Relaxed crystal structures

Li2Mn2OF6 (P-1), relaxed in r2SCAN+U:
{"group": "P-1", "cell": {"a": 5.554, "b": 6.911, "c": 7.248, "alpha": 62.91, "beta": 71.89, "gamma": 79.35}, "sites": [["Li", "2i", 0.1865, 0.1082, 0.2894], ["Li", "2i", 0.2913, 0.6314, 0.5799], ["Mn", "2i", 0.1611, 0.0836, 0.7795], ["Mn", "2i", 0.2777, 0.6369, 0.093], ["O", "2i", 0.0002, 0.8192, 0.998], ["F", "2i", 0.0788, 0.3977, 0.259], ["F", "2i", 0.1875, 0.783, 0.3099], ["F", "2i", 0.2147, 0.9637, 0.5784], ["F", "2i", 0.3396, 0.3316, 0.5934], ["F", "2i", 0.4265, 0.5269, 0.8362], ["F", "2i", 0.4798, 0.8775, 0.8903]]}

Mn3NF3 (Pm-3m), relaxed in r2SCAN+U:
{"group": "Pm-3m", "cell": {"a": 4.42}, "sites": [["Mn", "3c", 0, 0.5, 0.5], ["N", "1b", 0.5, 0.5, 0.5], ["F", "3d", 0.5, 0, 0]]}

Mg2MnF6 (P42/mnm), relaxed in r2SCAN+U:
{"group": "P4_2/mnm", "cell": {"a": 4.717, "c": 9.39}, "sites": [["Mn", "2a", 0, 0, 0], ["Mg", "4e", 0, 0, 0.3328], ["F", "4f", 0.3134, 0.3134, 0], ["F", "8j", 0.2979, 0.2979, 0.3244]]}

Mg2MnF6 (P-31m), relaxed in r2SCAN+U:
{"group": "P-31m", "cell": {"a": 5.127, "c": 4.545}, "sites": [["Mn", "1a", 0, 0, 0], ["Mg", "2d", "1/3", "2/3", 0.5], ["F", "6k", 0.3454, 0, 0.2685]]}

MnV2F6 (P42/mnm), relaxed in r2SCAN+U:
{"group": "P4_2/mnm", "cell": {"a": 4.834, "c": 9.799}, "sites": [["Mn", "2a", 0, 0, 0], ["V", "4e", 0, 0, 0.3328], ["F", "4f", 0.308, 0.308, 0], ["F", "8j", 0.3038, 0.3038, 0.3313]]}

Ni2MnF6 (P42/mnm), relaxed in r2SCAN+U:
{"group": "P4_2/mnm", "cell": {"a": 4.744, "c": 9.418}, "sites": [["Mn", "2a", 0, 0, 0], ["Ni", "4e", 0, 0, 0.3329], ["F", "4f", 0.3112, 0.3112, 0], ["F", "8j", 0.2987, 0.2987, 0.3267]]}

Rb2MgMnF6 (Fm-3m), relaxed in r2SCAN+U:
{"group": "Fm-3m", "cell": {"a": 8.292}, "sites": [["Mn", "4a", 0, 0, 0], ["Mg", "4b", 0.5, 0.5, 0.5], ["Rb", "8c", 0.25, 0.25, 0.25], ["F", "24e", 0.2575, 0, 0]]}

NiMnF6 (R-3), relaxed in r2SCAN+U:
{"group": "R-3", "cell": {"a": 4.907, "c": 13.203}, "sites": [["Mn", "3a", 0, 0, 0], ["Ni", "3b", 0, 0, 0.5], ["F", "18f", 0.2869, -0.028, 0.0795]]}

MgMnF6 (R-3), relaxed in r2SCAN+U:
{"group": "R-3", "cell": {"a": 4.965, "c": 13.161}, "sites": [["Mn", "3a", 0, 0, 0], ["Mg", "3b", 0, 0, 0.5], ["F", "18f", 0.2747, -0.0405, 0.0795]]}

MnAlF6 (P-1), relaxed in r2SCAN+U:
{"group": "P-1", "cell": {"a": 5.266, "b": 5.13, "c": 5.18, "alpha": 57.17, "beta": 55.83, "gamma": 57.6}, "sites": [["Mn", "1a", 0, 0, 0], ["Al", "1h", 0.5, 0.5, 0.5], ["F", "2i", 0.3831, 0.7279, 0.1587], ["F", "2i", 0.1466, 0.3602, 0.746], ["F", "2i", 0.7476, 0.1417, 0.365]]}

MgMnF4 (Cmmm), relaxed in r2SCAN+U:
{"group": "Cmmm", "cell": {"a": 6.77, "b": 6.738, "c": 3.164}, "sites": [["Mn", "2a", 0, 0, 0], ["Mg", "2c", 0.5, 0, 0.5], ["F", "4g", 0.3129, 0, 0], ["F", "4j", 0, 0.2076, 0.5]]}

MgMnF4 (P21/c), relaxed in r2SCAN+U:
{"group": "P2_1/c", "cell": {"a": 5.687, "b": 4.787, "c": 5.672, "beta": 111.6}, "sites": [["Mg", "2a", 0, 0, 0], ["Mn", "2d", 0.5, 0, 0.5], ["F", "4e", 0.1366, 0.2054, 0.3331], ["F", "4e", 0.3374, 0.6766, 0.6328]]}

MgMnF4 (P2/c), relaxed in r2SCAN+U:
{"group": "P2/c", "cell": {"a": 4.782, "b": 5.687, "c": 5.203, "beta": 91.88}, "sites": [["Mg", "2e", 0, 0.1544, 0.25], ["Mn", "2f", 0.5, 0.6725, 0.25], ["F", "4g", 0.2196, 0.8956, 0.433], ["F", "4g", 0.2619, 0.3819, 0.405]]}
